Relaxed point defects in Ge (Fd-3m)

Each is one defect in a periodic cell, named by the atoms that it adds and removes. Nearby atoms may have rearranged, and its site needn't be the most stable one. Unless it was free, the lattice is the bulk crystal's, which may come from another functional.

Ga in place of one Ge atom (GaGe127, charge -1), relaxed in r2SCAN:
128
Lattice="11.3462 -11.3462 0 11.3462 0 11.3462 0 -11.3462 11.3462" pbc="T T T"
Ge 10.654 -9.235 2.101
Ge 7.798 -6.379 2.117
Ge 4.967 -3.548 2.117
Ge 2.112 -0.692 2.102
Ge 12.078 -13.467 3.537
Ge 9.226 -10.615 3.537
Ge 6.388 -7.796 3.554
Ge 3.55 -4.957 3.554
Ge 10.642 -12.051 4.942
Ge 13.47 -9.222 4.942
Ge 7.801 -9.228 4.961
Ge 4.961 -6.384 4.965
Ge 10.647 -6.38 4.963
Ge 2.118 -3.546 4.962
Ge 7.803 -3.543 4.965
Ge 4.966 -0.7 4.963
Ge 12.058 -16.31 6.384
Ge 9.226 -13.466 6.372
Ge 14.897 -13.479 6.377
Ge 6.382 -10.632 6.385
Ge 12.055 -10.636 6.375
Ge 3.547 -7.799 6.394
Ge 9.213 -7.795 6.377
Ge 6.382 -4.964 6.388
Ge 10.634 -14.892 7.792
Ge 7.8 -12.058 7.791
Ge 13.476 -12.056 7.789
Ge 4.962 -9.229 7.8
Ge 10.635 -9.215 7.789
Ge 16.311 -9.215 7.792
Ge 2.116 -6.384 7.799
Ge 7.801 -6.383 7.804
Ge 13.478 -6.383 7.791
Ge 4.962 -3.545 7.804
Ge 10.648 -3.545 7.8
Ge 7.802 -0.699 7.8
Ge 12.073 -19.154 9.228
Ge 9.225 -16.315 9.221
Ge 14.894 -16.32 9.219
Ge 6.377 -13.468 9.22
Ge 12.058 -13.476 9.216
Ge 17.737 -13.477 9.219
Ge 3.537 -10.62 9.228
Ge 9.216 -10.634 9.216
Ge 14.895 -10.639 9.217
Ge 6.373 -7.798 9.22
Ge 12.054 -7.797 9.217
Ge 9.215 -4.954 9.22
Ge 10.637 -17.741 10.635
Ge 7.799 -14.893 10.627
Ge 13.473 -14.899 10.632
Ge 4.951 -12.056 10.634
Ge 10.636 -12.056 10.63
Ge 16.318 -12.055 10.632
Ge 7.793 -9.219 10.633
Ge 13.476 -9.216 10.631
Ge 19.161 -9.218 10.634
Ge 4.96 -6.386 10.647
Ge 10.637 -6.375 10.632
Ge 16.313 -6.38 10.626
Ge 7.803 -3.543 10.647
Ge 13.475 -3.532 10.634
Ge 2.103 -9.242 10.654
Ge 10.662 -0.685 10.653
Ge 14.881 -19.157 12.038
Ge 17.728 -16.311 12.049
Ge 20.576 -13.463 12.036
Ga 12.056 -21.984 12.065
Ge 9.223 -19.15 12.077
Ge 6.382 -16.31 12.056
Ge 12.052 -16.316 12.057
Ge 3.542 -13.47 12.077
Ge 9.217 -13.476 12.057
Ge 14.894 -13.476 12.052
Ge 6.375 -10.641 12.057
Ge 12.056 -10.637 12.057
Ge 17.735 -10.633 12.056
Ge 9.216 -7.798 12.052
Ge 14.896 -7.797 12.058
Ge 12.059 -4.957 12.056
Ge 13.469 -17.742 13.468
Ge 10.634 -14.896 13.473
Ge 16.314 -14.893 13.468
Ge 7.796 -12.058 13.473
Ge 13.477 -12.057 13.471
Ge 19.161 -12.051 13.466
Ge 4.951 -9.223 13.467
Ge 10.635 -9.216 13.472
Ge 16.317 -9.215 13.473
Ge 7.798 -6.379 13.469
Ge 13.477 -6.376 13.473
Ge 10.641 -3.532 13.466
Ge 14.886 -22.007 14.885
Ge 12.031 -19.153 14.885
Ge 17.722 -19.151 14.883
Ge 9.215 -16.315 14.9
Ge 14.888 -16.316 14.882
Ge 20.57 -16.304 14.883
Ge 6.377 -13.478 14.9
Ge 12.055 -13.476 14.896
Ge 17.735 -13.467 14.883
Ge 9.216 -10.639 14.897
Ge 14.895 -10.634 14.896
Ge 12.058 -7.797 14.896
Ge 16.309 -17.729 16.301
Ge 13.479 -14.897 16.306
Ge 19.148 -14.89 16.301
Ge 10.636 -12.057 16.313
Ge 16.316 -12.057 16.307
Ge 7.796 -9.215 16.306
Ge 13.475 -9.218 16.313
Ge 10.634 -6.377 16.306
Ge 17.73 -21.985 17.731
Ge 14.887 -19.154 17.718
Ge 20.57 -19.151 17.73
Ge 12.054 -16.309 17.731
Ge 17.728 -16.31 17.723
Ge 9.218 -13.475 17.741
Ge 14.887 -13.468 17.73
Ge 12.055 -10.638 17.736
Ge 19.148 -17.728 19.138
Ge 16.31 -14.891 19.139
Ge 13.474 -12.055 19.155
Ge 10.638 -9.219 19.155
Ge 20.573 -22.001 20.573
Ge 17.734 -19.152 20.566
Ge 14.887 -16.305 20.567
Ge 12.038 -13.466 20.573

Al in place of one Ge atom (AlGe127, charge -1), relaxed in r2SCAN:
128
Lattice="11.3462 -11.3462 0 11.3462 0 11.3462 0 -11.3462 11.3462" pbc="T T T"
Ge 10.641 -9.221 2.115
Ge 7.794 -6.376 2.119
Ge 4.97 -3.551 2.118
Ge 2.125 -0.705 2.116
Ge 12.081 -13.473 3.544
Ge 9.221 -10.612 3.544
Ge 6.387 -7.796 3.555
Ge 3.549 -4.957 3.554
Ge 10.642 -12.051 4.942
Ge 13.469 -9.223 4.943
Ge 7.795 -9.229 4.966
Ge 4.961 -6.383 4.964
Ge 10.648 -6.374 4.969
Ge 2.116 -3.552 4.969
Ge 7.803 -3.543 4.964
Ge 4.971 -0.697 4.969
Ge 12.055 -16.313 6.387
Ge 9.226 -13.466 6.372
Ge 14.897 -13.479 6.376
Ge 6.379 -10.634 6.386
Ge 12.055 -10.637 6.377
Ge 3.548 -7.798 6.394
Ge 9.212 -7.795 6.376
Ge 6.382 -4.963 6.388
Ge 10.633 -14.891 7.792
Ge 7.8 -12.058 7.792
Ge 13.477 -12.057 7.789
Ge 4.964 -9.227 7.799
Ge 10.635 -9.215 7.789
Ge 16.31 -9.214 7.792
Ge 2.118 -6.381 7.798
Ge 7.802 -6.383 7.803
Ge 13.478 -6.382 7.792
Ge 4.962 -3.544 7.803
Ge 10.646 -3.546 7.798
Ge 7.799 -0.701 7.798
Ge 12.073 -19.149 9.222
Ge 9.225 -16.316 9.221
Ge 14.895 -16.319 9.219
Ge 6.377 -13.468 9.221
Ge 12.058 -13.476 9.216
Ge 17.737 -13.478 9.22
Ge 3.542 -10.618 9.223
Ge 9.215 -10.634 9.217
Ge 14.895 -10.639 9.217
Ge 6.373 -7.796 9.22
Ge 12.053 -7.797 9.217
Ge 9.214 -4.955 9.22
Ge 10.637 -17.742 10.636
Ge 7.799 -14.894 10.626
Ge 13.473 -14.899 10.633
Ge 4.95 -12.056 10.635
Ge 10.636 -12.056 10.63
Ge 16.319 -12.054 10.632
Ge 2.114 -9.231 10.641
Ge 7.792 -9.219 10.633
Ge 13.476 -9.216 10.631
Ge 19.162 -9.217 10.635
Ge 4.963 -6.383 10.647
Ge 10.637 -6.373 10.633
Ge 16.313 -6.38 10.626
Ge 7.8 -3.546 10.648
Ge 13.475 -3.531 10.634
Ge 10.65 -0.696 10.639
Ge 14.885 -19.153 12.037
Ge 20.572 -13.467 12.035
Al 12.054 -21.984 12.067
Ge 9.217 -19.145 12.08
Ge 6.382 -16.31 12.055
Ge 12.052 -16.316 12.058
Ge 17.727 -16.311 12.051
Ge 3.546 -13.474 12.08
Ge 9.216 -13.476 12.057
Ge 14.895 -13.475 12.052
Ge 6.375 -10.641 12.057
Ge 12.056 -10.636 12.057
Ge 17.735 -10.632 12.057
Ge 9.216 -7.798 12.052
Ge 14.896 -7.796 12.057
Ge 12.059 -4.957 12.057
Ge 13.469 -17.742 13.468
Ge 10.634 -14.896 13.474
Ge 16.314 -14.893 13.469
Ge 7.796 -12.058 13.473
Ge 13.477 -12.057 13.472
Ge 19.161 -12.05 13.466
Ge 4.95 -9.223 13.468
Ge 10.635 -9.216 13.472
Ge 16.316 -9.215 13.473
Ge 7.798 -6.379 13.469
Ge 13.476 -6.376 13.473
Ge 10.642 -3.531 13.467
Ge 14.891 -22.008 14.892
Ge 17.722 -19.15 14.883
Ge 12.029 -19.147 14.892
Ge 9.215 -16.316 14.9
Ge 14.888 -16.316 14.882
Ge 20.569 -16.303 14.883
Ge 6.376 -13.477 14.9
Ge 12.054 -13.476 14.897
Ge 17.735 -13.467 14.883
Ge 9.216 -10.638 14.897
Ge 14.894 -10.634 14.897
Ge 12.057 -7.798 14.897
Ge 16.308 -17.729 16.301
Ge 13.479 -14.897 16.306
Ge 19.148 -14.889 16.301
Ge 10.635 -12.056 16.313
Ge 16.315 -12.058 16.307
Ge 7.796 -9.214 16.306
Ge 13.475 -9.217 16.314
Ge 10.633 -6.377 16.306
Ge 17.732 -21.983 17.734
Ge 14.885 -19.153 17.718
Ge 20.57 -19.152 17.73
Ge 12.056 -16.306 17.734
Ge 17.728 -16.309 17.723
Ge 9.217 -13.476 17.74
Ge 14.887 -13.468 17.729
Ge 12.055 -10.638 17.736
Ge 19.147 -17.728 19.138
Ge 16.309 -14.891 19.138
Ge 13.474 -12.055 19.155
Ge 10.637 -9.219 19.154
Ge 20.567 -22.002 20.568
Ge 17.735 -19.152 20.567
Ge 14.886 -16.305 20.567
Ge 12.037 -13.471 20.568

Ni in place of one Ge atom (Ge53Ni, charge -2), relaxed in r2SCAN:
54
Lattice="8.5096 -8.5096 0 8.5096 0 8.5096 0 -8.5096 8.5096" pbc="T T T"
Ge 7.983 -6.575 2.083
Ge 4.962 -3.547 2.104
Ge 1.954 -0.507 2.081
Ge 9.249 -10.597 3.523
Ge 6.41 -7.774 3.531
Ge 3.549 -4.957 3.545
Ge 7.79 -9.23 4.959
Ge 4.959 -6.391 4.958
Ge 10.653 -6.366 4.963
Ge 2.116 -3.55 4.959
Ge 7.805 -3.544 4.955
Ge 4.965 -0.704 4.955
Ge 9.273 -13.502 6.403
Ge 12.069 -10.654 6.38
Ge 6.381 -10.643 6.394
Ge 9.22 -7.799 6.377
Ge 3.524 -7.749 6.394
Ge 6.365 -4.95 6.38
Ge 7.815 -12.082 7.792
Ge 4.943 -9.206 7.786
Ge 10.643 -9.224 7.793
Ge 7.796 -6.375 7.793
Ge 13.498 -6.393 7.787
Ge 4.961 -3.549 7.838
Ge 10.623 -3.515 7.791
Ge 2.006 -6.523 7.925
Ge 7.916 -0.574 7.913
Ge 12.016 -13.516 9.146
Ge 14.93 -10.594 9.14
Ni 9.212 -16.316 9.182
Ge 6.458 -13.551 9.23
Ge 3.473 -10.556 9.228
Ge 9.225 -10.649 9.222
Ge 6.372 -7.795 9.221
Ge 12.068 -7.803 9.222
Ge 9.215 -4.949 9.222
Ge 10.648 -12.089 10.625
Ge 7.804 -9.216 10.63
Ge 13.509 -9.227 10.623
Ge 4.938 -6.368 10.625
Ge 10.634 -6.384 10.631
Ge 7.794 -3.503 10.622
Ge 12.034 -16.327 12.041
Ge 9.198 -13.506 12.037
Ge 14.9 -13.467 12.034
Ge 12.057 -10.634 12.034
Ge 6.376 -10.643 12.05
Ge 9.219 -7.8 12.07
Ge 13.477 -12.053 13.461
Ge 10.646 -9.227 13.487
Ge 7.795 -6.372 13.488
Ge 14.909 -16.359 14.896
Ge 12.063 -13.461 14.905
Ge 9.166 -10.612 14.903

Ni in place of one Ge atom (Ge53Ni), relaxed in r2SCAN:
54
Lattice="8.5096 -8.5096 0 8.5096 0 8.5096 0 -8.5096 8.5096" pbc="T T T"
Ge 7.902 -6.496 1.942
Ge 2.03 -0.614 1.946
Ge 4.972 -3.545 2.142
Ge 9.248 -10.605 3.468
Ge 6.42 -7.774 3.474
Ge 3.552 -4.962 3.549
Ge 7.819 -9.21 4.904
Ge 10.637 -6.392 4.909
Ge 4.98 -6.384 4.958
Ge 2.131 -3.542 4.962
Ge 7.805 -3.549 4.966
Ge 4.966 -0.713 4.965
Ge 6.413 -10.615 6.345
Ge 9.269 -13.488 6.444
Ge 12.055 -10.636 6.377
Ge 3.548 -7.754 6.442
Ge 9.227 -7.801 6.353
Ge 6.392 -4.969 6.377
Ge 7.819 -12.03 7.79
Ge 5.001 -9.21 7.789
Ge 10.637 -9.213 7.79
Ge 7.816 -6.39 7.789
Ge 13.453 -6.388 7.792
Ge 4.966 -3.551 7.784
Ge 10.641 -3.574 7.795
Ge 2.138 -6.395 8.035
Ge 7.797 -0.707 8.069
Ni 9.228 -16.313 9.066
Ge 6.392 -13.472 9.162
Ge 12.114 -13.421 9.238
Ge 14.835 -10.704 9.247
Ge 3.557 -10.635 9.162
Ge 9.232 -10.622 9.232
Ge 6.403 -7.793 9.231
Ge 12.049 -7.806 9.231
Ge 9.22 -4.978 9.23
Ge 10.66 -12.03 10.653
Ge 7.822 -9.202 10.656
Ge 13.459 -9.231 10.655
Ge 4.991 -6.369 10.652
Ge 10.633 -6.393 10.656
Ge 7.795 -3.573 10.655
Ge 12.031 -16.332 11.98
Ge 9.212 -13.51 11.975
Ge 14.916 -13.494 12.102
Ge 6.393 -10.635 12.055
Ge 12.046 -10.617 12.105
Ge 9.229 -7.799 12.109
Ge 13.483 -12.055 13.483
Ge 10.636 -9.202 13.557
Ge 7.821 -6.394 13.554
Ge 12.046 -13.493 14.854
Ge 14.915 -16.347 14.958
Ge 9.198 -10.62 14.962

Ni in place of one Ge atom (Ge53Ni, charge -4), relaxed in r2SCAN:
54
Lattice="8.5096 -8.5096 0 8.5096 0 8.5096 0 -8.5096 8.5096" pbc="T T T"
Ge 7.89 -6.455 1.941
Ge 2.013 -0.6 1.936
Ge 4.952 -3.532 2.16
Ge 9.306 -10.585 3.501
Ge 6.429 -7.696 3.498
Ge 3.537 -4.96 3.607
Ge 7.81 -9.196 4.879
Ge 10.617 -6.384 4.883
Ge 4.942 -6.422 4.991
Ge 2.077 -3.554 4.992
Ge 7.826 -3.521 4.993
Ge 4.969 -0.657 4.99
Ge 6.401 -10.604 6.347
Ge 12.072 -10.655 6.394
Ge 9.213 -7.792 6.362
Ge 6.345 -4.936 6.397
Ge 9.266 -13.517 6.455
Ge 3.487 -7.739 6.457
Ge 7.781 -12.061 7.78
Ge 4.938 -9.228 7.781
Ge 10.638 -9.213 7.793
Ge 7.787 -6.373 7.793
Ge 13.489 -6.357 7.782
Ge 10.649 -3.525 7.78
Ge 4.953 -3.541 7.875
Ge 1.919 -6.573 7.988
Ge 7.993 -0.513 7.977
Ge 14.958 -10.564 9.144
Ge 11.978 -13.534 9.151
Ge 9.211 -10.642 9.226
Ge 6.357 -7.798 9.227
Ge 12.071 -7.787 9.227
Ge 9.216 -4.942 9.224
Ni 9.198 -16.298 9.316
Ge 6.371 -13.454 9.278
Ge 3.533 -10.627 9.277
Ge 10.626 -12.092 10.635
Ge 7.79 -9.214 10.648
Ge 13.528 -9.202 10.628
Ge 4.904 -6.382 10.633
Ge 10.635 -6.371 10.647
Ge 7.802 -3.489 10.63
Ge 11.997 -16.393 12.012
Ge 9.12 -13.5 12.022
Ge 14.894 -13.474 12.022
Ge 12.052 -10.618 12.022
Ge 6.373 -10.622 12.114
Ge 9.214 -7.793 12.092
Ge 13.472 -12.047 13.443
Ge 10.648 -9.226 13.502
Ge 7.781 -6.362 13.504
Ge 12.032 -13.488 14.858
Ge 14.936 -16.357 14.966
Ge 9.164 -10.585 14.961

Ni in place of one Ge atom (Ge53Ni, charge -3, atomic moments summing to 0.7 μB), relaxed in r2SCAN:
54
Lattice="8.5096 -8.5096 0 8.5096 0 8.5096 0 -8.5096 8.5096" pbc="T T T"
Ge 7.945 -6.524 2.016
Ge 1.975 -0.54 2.004
Ge 4.956 -3.541 2.115
Ge 9.278 -10.587 3.511
Ge 6.419 -7.736 3.516
Ge 3.546 -4.957 3.569
Ge 7.798 -9.215 4.922
Ge 10.638 -6.373 4.929
Ge 4.952 -6.406 4.968
Ge 2.098 -3.55 4.967
Ge 7.817 -3.536 4.967
Ge 4.964 -0.685 4.963
Ge 9.268 -13.504 6.422
Ge 12.07 -10.654 6.385
Ge 6.39 -10.626 6.373
Ge 9.218 -7.797 6.371
Ge 3.511 -7.748 6.418
Ge 6.358 -4.946 6.385
Ge 7.797 -12.073 7.786
Ge 4.942 -9.218 7.783
Ge 10.641 -9.221 7.792
Ge 7.793 -6.375 7.792
Ge 13.492 -6.374 7.784
Ge 4.959 -3.546 7.85
Ge 10.635 -3.517 7.784
Ge 1.979 -6.534 7.936
Ge 7.935 -0.558 7.92
Ge 12.003 -13.521 9.15
Ge 14.939 -10.583 9.145
Ni 9.201 -16.304 9.206
Ge 9.218 -10.647 9.223
Ge 6.366 -7.796 9.223
Ge 12.069 -7.797 9.222
Ge 9.217 -4.945 9.222
Ge 6.419 -13.51 9.256
Ge 3.499 -10.586 9.254
Ge 10.637 -12.092 10.628
Ge 7.796 -9.217 10.637
Ge 13.517 -9.213 10.626
Ge 4.924 -6.376 10.629
Ge 10.636 -6.378 10.635
Ge 7.801 -3.496 10.625
Ge 12.014 -16.358 12.028
Ge 9.163 -13.505 12.031
Ge 14.898 -13.469 12.029
Ge 12.054 -10.627 12.027
Ge 6.373 -10.639 12.074
Ge 9.217 -7.797 12.076
Ge 13.474 -12.05 13.451
Ge 10.646 -9.227 13.489
Ge 7.789 -6.368 13.491
Ge 14.913 -16.354 14.921
Ge 12.049 -13.471 14.885
Ge 9.165 -10.603 14.924

Ni in place of one Ge atom (Ge53Ni, charge -1, atomic moments summing to 0.7 μB), relaxed in r2SCAN:
54
Lattice="8.5096 -8.5096 0 8.5096 0 8.5096 0 -8.5096 8.5096" pbc="T T T"
Ge 7.931 -6.538 2.019
Ge 1.984 -0.564 2.017
Ge 4.964 -3.546 2.124
Ge 9.244 -10.603 3.499
Ge 6.406 -7.776 3.505
Ge 3.546 -4.961 3.545
Ge 7.797 -9.222 4.935
Ge 10.642 -6.377 4.941
Ge 4.966 -6.388 4.957
Ge 2.121 -3.543 4.957
Ge 7.804 -3.546 4.961
Ge 4.963 -0.705 4.96
Ge 9.269 -13.488 6.416
Ge 6.389 -10.633 6.371
Ge 12.062 -10.644 6.377
Ge 3.535 -7.75 6.411
Ge 9.219 -7.801 6.364
Ge 6.374 -4.957 6.377
Ge 7.813 -12.058 7.79
Ge 4.965 -9.208 7.787
Ge 10.638 -9.219 7.789
Ge 7.801 -6.381 7.788
Ge 13.473 -6.39 7.79
Ge 4.962 -3.547 7.812
Ge 10.629 -3.543 7.79
Ge 2.08 -6.445 7.959
Ge 7.852 -0.641 7.98
Ni 9.225 -16.301 9.122
Ge 6.422 -13.513 9.197
Ge 12.065 -13.465 9.192
Ge 3.509 -10.595 9.197
Ge 9.225 -10.636 9.224
Ge 14.88 -10.646 9.191
Ge 6.382 -7.793 9.222
Ge 12.056 -7.805 9.223
Ge 9.214 -4.962 9.222
Ge 10.646 -12.062 10.636
Ge 7.807 -9.21 10.637
Ge 13.479 -9.229 10.637
Ge 4.96 -6.371 10.638
Ge 10.631 -6.388 10.638
Ge 7.792 -3.537 10.635
Ge 12.027 -16.329 12.013
Ge 9.199 -13.509 12.008
Ge 14.904 -13.48 12.064
Ge 6.383 -10.637 12.052
Ge 12.046 -10.628 12.064
Ge 9.22 -7.799 12.082
Ge 13.475 -12.054 13.468
Ge 10.638 -9.213 13.515
Ge 7.807 -6.381 13.515
Ge 14.909 -16.348 14.923
Ge 12.054 -13.474 14.881
Ge 9.181 -10.614 14.928

Zn in place of one Ge atom (Ge53Zn, charge -1, atomic moments summing to 0.7 μB), loosely relaxed in r2SCAN:
54
Lattice="8.5096 -8.5096 0 8.5096 0 8.5096 0 -8.5096 8.5096" pbc="T T T"
Ge 7.833 -6.408 2.107
Ge 4.963 -3.545 2.131
Ge 2.101 -0.677 2.107
Ge 9.253 -10.629 3.534
Ge 6.39 -7.764 3.533
Ge 3.544 -4.965 3.551
Ge 7.802 -9.215 4.94
Ge 10.64 -6.38 4.945
Ge 4.954 -6.395 4.974
Ge 2.114 -3.556 4.974
Ge 7.81 -3.537 4.972
Ge 4.972 -0.699 4.972
Ge 9.248 -13.492 6.396
Ge 6.386 -10.632 6.367
Ge 12.064 -10.647 6.38
Ge 3.526 -7.77 6.395
Ge 9.22 -7.799 6.371
Ge 6.372 -4.955 6.38
Ge 7.803 -12.061 7.788
Ge 4.955 -9.217 7.787
Ge 10.64 -9.219 7.793
Ge 7.799 -6.38 7.792
Ge 13.486 -6.382 7.789
Ge 4.962 -3.546 7.829
Ge 10.636 -3.535 7.789
Ge 2.059 -6.452 7.859
Ge 7.867 -0.642 7.851
Zn 9.215 -16.313 9.249
Ge 6.394 -13.48 9.224
Ge 12.031 -13.498 9.171
Ge 3.537 -10.625 9.224
Ge 9.222 -10.642 9.215
Ge 14.918 -10.611 9.167
Ge 6.375 -7.799 9.215
Ge 12.064 -7.799 9.215
Ge 9.219 -4.957 9.215
Ge 10.64 -12.073 10.627
Ge 7.803 -9.216 10.63
Ge 13.498 -9.216 10.625
Ge 4.945 -6.38 10.628
Ge 10.636 -6.384 10.631
Ge 7.802 -3.523 10.625
Ge 12.051 -16.34 12.045
Ge 9.191 -13.478 12.046
Ge 14.897 -13.473 12.034
Ge 12.057 -10.63 12.033
Ge 6.385 -10.634 12.058
Ge 9.219 -7.8 12.06
Ge 13.475 -12.053 13.453
Ge 10.642 -9.224 13.48
Ge 7.795 -6.377 13.479
Ge 14.909 -16.34 14.901
Ge 12.057 -13.472 14.88
Ge 9.189 -10.621 14.901

Zn in place of one Ge atom (Ge127Zn, charge -2), relaxed in r2SCAN:
128
Lattice="11.3462 -11.3462 0 11.3462 0 11.3462 0 -11.3462 11.3462" pbc="T T T"
Ge 10.677 -9.253 2.07
Ge 7.796 -6.377 2.118
Ge 4.969 -3.551 2.118
Ge 2.092 -0.671 2.07
Ge 12.103 -13.46 3.532
Ge 9.235 -10.589 3.53
Ge 6.384 -7.799 3.551
Ge 3.549 -4.964 3.551
Ge 10.642 -12.051 4.925
Ge 13.471 -9.221 4.927
Ge 7.799 -9.228 4.962
Ge 4.96 -6.387 4.967
Ge 10.647 -6.377 4.964
Ge 2.12 -3.549 4.962
Ge 7.804 -3.542 4.966
Ge 4.968 -0.701 4.962
Ge 12.066 -16.31 6.384
Ge 9.229 -13.464 6.365
Ge 14.896 -13.477 6.381
Ge 6.382 -10.626 6.384
Ge 12.056 -10.637 6.362
Ge 3.543 -7.803 6.394
Ge 9.215 -7.797 6.38
Ge 6.381 -4.965 6.392
Ge 10.634 -14.893 7.788
Ge 7.8 -12.058 7.787
Ge 13.471 -12.052 7.789
Ge 4.959 -9.235 7.803
Ge 10.64 -9.222 7.788
Ge 16.313 -9.215 7.788
Ge 2.112 -6.387 7.803
Ge 7.802 -6.386 7.809
Ge 13.478 -6.381 7.789
Ge 4.961 -3.543 7.809
Ge 10.651 -3.543 7.801
Ge 7.806 -0.695 7.801
Ge 12.089 -19.163 9.236
Ge 9.225 -16.315 9.22
Ge 14.89 -16.32 9.223
Ge 6.378 -13.467 9.22
Ge 12.057 -13.476 9.213
Ge 17.738 -13.473 9.222
Ge 3.529 -10.604 9.237
Ge 9.217 -10.637 9.214
Ge 14.895 -10.638 9.214
Ge 6.372 -7.802 9.223
Ge 12.054 -7.799 9.214
Ge 9.219 -4.957 9.222
Ge 10.633 -17.752 10.632
Ge 7.798 -14.894 10.627
Ge 13.468 -14.898 10.636
Ge 4.94 -12.06 10.632
Ge 10.637 -12.056 10.63
Ge 16.317 -12.05 10.636
Ge 7.795 -9.224 10.636
Ge 13.476 -9.217 10.63
Ge 19.171 -9.214 10.631
Ge 10.642 -6.377 10.637
Ge 16.314 -6.379 10.627
Ge 13.478 -3.523 10.632
Ge 2.068 -9.277 10.682
Ge 4.958 -6.388 10.652
Ge 7.806 -3.542 10.651
Ge 10.696 -0.652 10.678
Ge 14.869 -19.169 12.015
Ge 17.728 -16.31 12.042
Ge 20.588 -13.451 12.012
Zn 12.054 -21.985 12.079
Ge 9.223 -19.151 12.095
Ge 6.383 -16.31 12.061
Ge 12.053 -16.328 12.055
Ge 3.541 -13.47 12.094
Ge 9.216 -13.476 12.056
Ge 14.895 -13.477 12.052
Ge 6.364 -10.639 12.054
Ge 12.056 -10.637 12.056
Ge 17.747 -10.635 12.054
Ge 9.215 -7.798 12.053
Ge 14.895 -7.798 12.056
Ge 12.057 -4.947 12.054
Ge 13.47 -17.757 13.467
Ge 10.639 -14.898 13.466
Ge 16.317 -14.895 13.469
Ge 7.794 -12.053 13.465
Ge 13.476 -12.057 13.471
Ge 19.179 -12.049 13.465
Ge 4.934 -9.223 13.467
Ge 10.635 -9.217 13.471
Ge 16.317 -9.221 13.466
Ge 7.797 -6.376 13.469
Ge 13.472 -6.376 13.465
Ge 10.644 -3.514 13.465
Ge 14.879 -22.029 14.879
Ge 12.01 -19.158 14.88
Ge 17.72 -19.157 14.877
Ge 9.216 -16.311 14.897
Ge 14.883 -16.318 14.877
Ge 20.577 -16.3 14.876
Ge 6.381 -13.477 14.896
Ge 12.053 -13.477 14.895
Ge 17.74 -13.462 14.877
Ge 9.215 -10.641 14.894
Ge 14.895 -10.634 14.894
Ge 12.059 -7.798 14.894
Ge 16.309 -17.73 16.296
Ge 13.477 -14.897 16.307
Ge 19.15 -14.889 16.296
Ge 10.642 -12.051 16.314
Ge 16.318 -12.056 16.306
Ge 7.794 -9.218 16.306
Ge 13.47 -9.223 16.314
Ge 10.637 -6.375 16.306
Ge 17.729 -21.994 17.73
Ge 14.884 -19.156 17.713
Ge 20.572 -19.153 17.727
Ge 12.048 -16.309 17.731
Ge 17.73 -16.31 17.718
Ge 9.221 -13.473 17.738
Ge 14.887 -13.466 17.728
Ge 12.056 -10.637 17.749
Ge 19.148 -17.729 19.137
Ge 16.311 -14.891 19.136
Ge 13.476 -12.058 19.165
Ge 10.634 -9.216 19.165
Ge 20.58 -22.017 20.581
Ge 17.734 -19.152 20.566
Ge 14.887 -16.305 20.566
Ge 12.021 -13.46 20.581

Rh in place of one Ge atom (Ge53Rh, charge -1), relaxed in r2SCAN:
54
Lattice="8.5096 -8.5096 0 8.5096 0 8.5096 0 -8.5096 8.5096" pbc="T T T"
Ge 7.922 -6.515 1.945
Ge 2 -0.58 1.944
Ge 4.966 -3.543 2.101
Ge 9.24 -10.594 3.469
Ge 6.421 -7.777 3.47
Ge 3.554 -4.954 3.535
Ge 7.804 -9.214 4.907
Ge 4.986 -6.383 4.926
Ge 10.637 -6.382 4.918
Ge 7.806 -3.552 4.944
Ge 2.122 -3.531 4.931
Ge 4.95 -0.708 4.938
Ge 9.289 -13.469 6.438
Ge 6.406 -10.616 6.362
Ge 12.05 -10.637 6.366
Ge 9.219 -7.801 6.356
Ge 3.567 -7.727 6.431
Ge 6.385 -4.967 6.366
Ge 7.819 -12.034 7.783
Ge 4.989 -9.203 7.78
Ge 10.633 -9.216 7.786
Ge 7.804 -6.386 7.785
Ge 13.451 -6.392 7.784
Ge 4.955 -3.555 7.763
Ge 10.625 -3.562 7.787
Ge 2.227 -6.308 7.986
Ge 7.695 -0.789 8.036
Rh 9.217 -16.309 8.951
Ge 6.404 -13.492 9.165
Ge 3.529 -10.612 9.165
Ge 9.229 -10.626 9.234
Ge 6.393 -7.79 9.233
Ge 12.045 -7.808 9.231
Ge 9.211 -4.973 9.231
Ge 12.143 -13.386 9.261
Ge 14.784 -10.744 9.268
Ge 10.625 -6.393 10.65
Ge 10.657 -12.028 10.661
Ge 7.815 -9.204 10.651
Ge 13.443 -9.239 10.661
Ge 4.99 -6.362 10.661
Ge 7.78 -3.575 10.662
Ge 12.015 -16.328 11.986
Ge 9.203 -13.516 11.984
Ge 6.379 -10.642 12.047
Ge 14.918 -13.501 12.13
Ge 12.028 -10.61 12.13
Ge 9.221 -7.798 12.114
Ge 13.475 -12.053 13.49
Ge 10.625 -9.193 13.572
Ge 7.821 -6.4 13.571
Ge 12.038 -13.487 14.875
Ge 14.888 -16.37 14.953
Ge 9.162 -10.623 14.962
